Crystal record: Sc4CSe2S (I-4m2)

Sc4CSe2S was derived from Sc4CS3 (I4/mmm; itself a constructed crystal) by replacing 66.7% of the S by Se in an ordered pattern.

The geometry is from r2SCAN (our DFT code, 500 eV cutoff) under symmetry constraints. Values from PBEsol (our DFT code), the machine-learned potential PET-OMat-S and BEEF-vdW (VASP) follow a separate relaxation.

Computing times, on virtual CPUs of a shared AMD EPYC server
Method | k-points | One run
r2SCAN (our DFT code) | 11×11×11 | 3.2 min on 1 CPU
PBEsol (our DFT code) | 11×11×11 | 1.9 min on 1 CPU
BEEF-vdW (VASP) | 11×11×11 | not given
PET-OMat-S | n/a | under 1 s on 1 CPU
One run is the wall time to compute the 8-atom cell from scratch, at fixed geometry with those k-points, plus any analysis of its bands, orbitals and charges, which differs between methods.

A machine-learned potential finds that this structure, once disturbed, distorts and gains at least 6 meV per atom. The formation energy's elemental references include diamond-cubic C and the S8 molecule. BEEF-vdW is a GGA with nonlocal correlation for dispersion forces, fitted with surface chemistry in mind. The density of states is a broadened average over interpolated bands, and can be 20% or more from the value at the Fermi level itself.

Property | r2SCAN | PBEsol | PET-OMat-S | BEEF-vdW
Formation energy (eV/atom) | −1.640 | −1.477 | −1.399 | −1.398
Volume per atom (Å³) | 18.01 | 17.37 | 18.17 | 18.34
Density of states within 0.4 eV of E_F (states/eV per atom) | 0.38 | 0.37 | n/a | 0.42

It has no band gap in r2SCAN, and the states at the Fermi level are mainly Sc d.

At 0 K, r2SCAN finds a vibration that is very soft or unstable.

The crystal is tetragonal (I-4m2). Its primitive cell in POSCAR format:
Sc4CSe2S
1.0
-2.6173 2.6173 5.2575
2.6173 -2.6173 5.2575
2.6173 2.6173 -5.2575
C Se S Sc
1 2 1 4
Direct
0 0 0
0.5 0.5 0
0.75 0.25 0.5
0.25 0.75 0.5
0.4944 0.9944 0.5
0.0056 0.5056 0.5
0.209 0.209 0
0.791 0.791 0